Relaxed structures from a DFT study of Rh(C2H5)F3 adsorbed on Al/Rh-terminated RhAl(110)

They can include metastable forms and reference structures, such as a clean host or a free molecule. Learned potentials proposed many of the starting structures, and made any amorphous part.

A slab (Al32C2F3H5Rh33), relaxed in rev-vdW-DF2 with the first 32 atoms held:
75
Lattice="10.3569 0 0 -3.4523 9.7646 0 0 0 25" pbc="T T F"
Rh 0.863 1.221 6
Al 3.452 1.221 6
Rh 6.042 1.221 6
Al 8.631 1.221 6
Al 0 3.662 6
Rh 2.589 3.662 6
Al 5.178 3.662 6
Rh 7.768 3.662 6
Rh -0.863 6.103 6
Al 1.726 6.103 6
Rh 4.315 6.103 6
Al 6.905 6.103 6
Al -1.726 8.544 6
Rh 0.863 8.544 6
Al 3.452 8.544 6
Rh 6.042 8.544 6
Al 0 0 8.114
Rh 2.589 0 8.114
Al 5.178 0 8.114
Rh 7.768 0 8.114
Rh -0.863 2.441 8.114
Al 1.726 2.441 8.114
Rh 4.315 2.441 8.114
Al 6.905 2.441 8.114
Al -1.726 4.882 8.114
Rh 0.863 4.882 8.114
Al 3.452 4.882 8.114
Rh 6.042 4.882 8.114
Rh -2.589 7.324 8.114
Al 0 7.324 8.114
Rh 2.589 7.324 8.114
Al 5.179 7.324 8.114
Rh 0.855 1.227 10.178
Al 3.459 1.208 10.233
Rh 6.036 1.219 10.214
Al 8.634 1.221 10.231
Al -0.007 3.662 10.24
Rh 2.582 3.66 10.181
Al 5.186 3.674 10.228
Rh 7.775 3.66 10.183
Rh -0.86 6.104 10.209
Al 1.702 6.087 10.216
Rh 4.317 6.106 10.158
Al 6.896 6.112 10.247
Al -1.719 8.535 10.246
Rh 0.869 8.541 10.204
Rh 6.047 8.54 10.187
Al 3.466 8.553 10.229
Rh 9.492 2.439 12.248
Rh 4.31 2.47 12.222
Rh 0.854 4.869 12.249
Rh 6.04 4.911 12.241
Rh 2.603 7.279 12.168
Rh -0.866 9.762 12.222
Rh 4.356 9.758 12.209
Rh 7.753 7.322 12.261
Al 1.729 2.422 12.372
Al 6.908 2.471 12.389
Al 3.487 4.903 12.368
Al 8.618 4.896 12.412
Al -3.446 9.748 12.407
Al 5.163 0.023 12.612
Al 0.002 7.352 12.758
Al 5.155 7.301 12.854
F 2.088 9.718 14.326
H 0.989 4.573 14.433
F 0.41 7.389 14.528
F 4.631 7.486 14.585
Rh 2.511 7.451 14.676
H 3.503 5.031 14.836
C 1.417 4.781 15.448
C 2.693 5.588 15.361
H 1.594 3.792 15.909
H 0.629 5.297 16.013
H 3.107 5.818 16.368

A slab (Al32C2F3H5Rh33), relaxed in rev-vdW-DF2 with the first 32 atoms held:
75
Lattice="10.3569 0 0 -3.4523 9.7646 0 0 0 25" pbc="T T F"
Rh 0.863 1.221 6
Al 3.452 1.221 6
Rh 6.042 1.221 6
Al 8.631 1.221 6
Al 0 3.662 6
Rh 2.589 3.662 6
Al 5.178 3.662 6
Rh 7.768 3.662 6
Rh -0.863 6.103 6
Al 1.726 6.103 6
Rh 4.315 6.103 6
Al 6.905 6.103 6
Al -1.726 8.544 6
Rh 0.863 8.544 6
Al 3.452 8.544 6
Rh 6.042 8.544 6
Al 0 0 8.114
Rh 2.589 0 8.114
Al 5.178 0 8.114
Rh 7.768 0 8.114
Rh -0.863 2.441 8.114
Al 1.726 2.441 8.114
Rh 4.315 2.441 8.114
Al 6.905 2.441 8.114
Al -1.726 4.882 8.114
Rh 0.863 4.882 8.114
Al 3.452 4.882 8.114
Rh 6.042 4.882 8.114
Rh -2.589 7.324 8.114
Al 0 7.324 8.114
Rh 2.589 7.324 8.114
Al 5.179 7.324 8.114
Rh 0.857 1.224 10.188
Al 3.453 1.226 10.234
Rh 6.038 1.227 10.184
Al 8.641 1.214 10.248
Al -0.011 3.666 10.247
Rh 2.598 3.658 10.183
Al 5.18 3.656 10.239
Rh 7.774 3.66 10.204
Rh -0.867 6.107 10.201
Al 1.713 6.104 10.237
Rh 4.31 6.099 10.178
Al 6.896 6.071 10.208
Rh 0.863 8.537 10.215
Rh 6.045 8.546 10.158
Al -1.72 8.562 10.226
Al 3.461 8.555 10.229
Rh 2.568 0.036 12.209
Rh 7.793 0.003 12.241
Rh 0.857 4.878 12.225
Rh 6.03 4.871 12.226
Rh 2.615 7.329 12.226
Rh 7.726 7.316 12.156
Rh 4.318 2.444 12.254
Rh 9.498 2.424 12.262
Al 5.202 0.015 12.389
Al 1.711 2.442 12.408
Al 6.917 2.441 12.424
Al 3.445 4.879 12.396
Al 5.187 7.352 12.373
Al 0.02 7.315 12.625
Al -1.715 4.885 12.758
Al 6.888 9.722 12.853
F -0.172 7.629 14.34
F 8.487 5.264 14.529
F -3.152 9.281 14.589
Rh -2.48 7.271 14.661
H 5.855 5.692 15.014
H 5.274 7.405 14.992
C 6.082 6.727 15.335
C 6.275 6.836 16.843
H 7.098 6.197 17.202
H 6.463 7.872 17.162
H 5.362 6.497 17.364

A slab (Al32C2F3H5Rh33), relaxed in rev-vdW-DF2 with the first 32 atoms held:
75
Lattice="10.3569 0 0 -3.4523 9.7646 0 0 0 25" pbc="T T F"
Rh 0.863 1.221 6
Al 3.452 1.221 6
Rh 6.042 1.221 6
Al 8.631 1.221 6
Al 0 3.662 6
Rh 2.589 3.662 6
Al 5.178 3.662 6
Rh 7.768 3.662 6
Rh -0.863 6.103 6
Al 1.726 6.103 6
Rh 4.315 6.103 6
Al 6.905 6.103 6
Al -1.726 8.544 6
Rh 0.863 8.544 6
Al 3.452 8.544 6
Rh 6.042 8.544 6
Al 0 0 8.114
Rh 2.589 0 8.114
Al 5.178 0 8.114
Rh 7.768 0 8.114
Rh -0.863 2.441 8.114
Al 1.726 2.441 8.114
Rh 4.315 2.441 8.114
Al 6.905 2.441 8.114
Al -1.726 4.882 8.114
Rh 0.863 4.882 8.114
Al 3.452 4.882 8.114
Rh 6.042 4.882 8.114
Rh -2.589 7.324 8.114
Al 0 7.324 8.114
Rh 2.589 7.324 8.114
Al 5.179 7.324 8.114
Rh 0.868 1.218 10.203
Al 3.466 1.23 10.23
Rh 6.046 1.217 10.186
Al 8.636 1.212 10.247
Al 0.004 3.649 10.235
Rh 2.584 3.658 10.216
Al 5.184 3.664 10.235
Rh 7.76 3.669 10.182
Rh -0.866 6.097 10.177
Al 1.734 6.114 10.227
Rh 4.323 6.102 10.184
Al 6.899 6.103 10.242
Al -1.753 8.526 10.206
Rh 0.864 8.549 10.158
Rh 6.04 8.548 10.207
Al 3.443 8.553 10.247
Rh 4.362 2.427 12.211
Rh 9.489 2.438 12.224
Rh 0.858 4.908 12.222
Rh 7.767 7.311 12.234
Rh 2.584 7.351 12.239
Rh -0.86 9.717 12.162
Rh 6.041 4.886 12.256
Rh 4.292 9.763 12.261
Al 6.911 2.426 12.411
Al 3.459 4.912 12.384
Al 8.629 4.873 12.394
Al 0.026 7.341 12.353
Al 5.176 7.337 12.423
Al 1.709 2.459 12.605
Al 10.345 0.018 12.748
Al 1.688 9.734 12.869
F 2.133 2.384 14.305
F 0.384 0.029 14.518
F 4.609 0.1 14.601
Rh 2.481 0.066 14.673
H -1.737 7.354 14.754
H 0.803 6.967 14.913
C -1.083 7.977 15.41
C 0.198 7.266 15.788
H -0.029 6.34 16.346
H -1.692 8.234 16.305
H 0.843 7.894 16.419
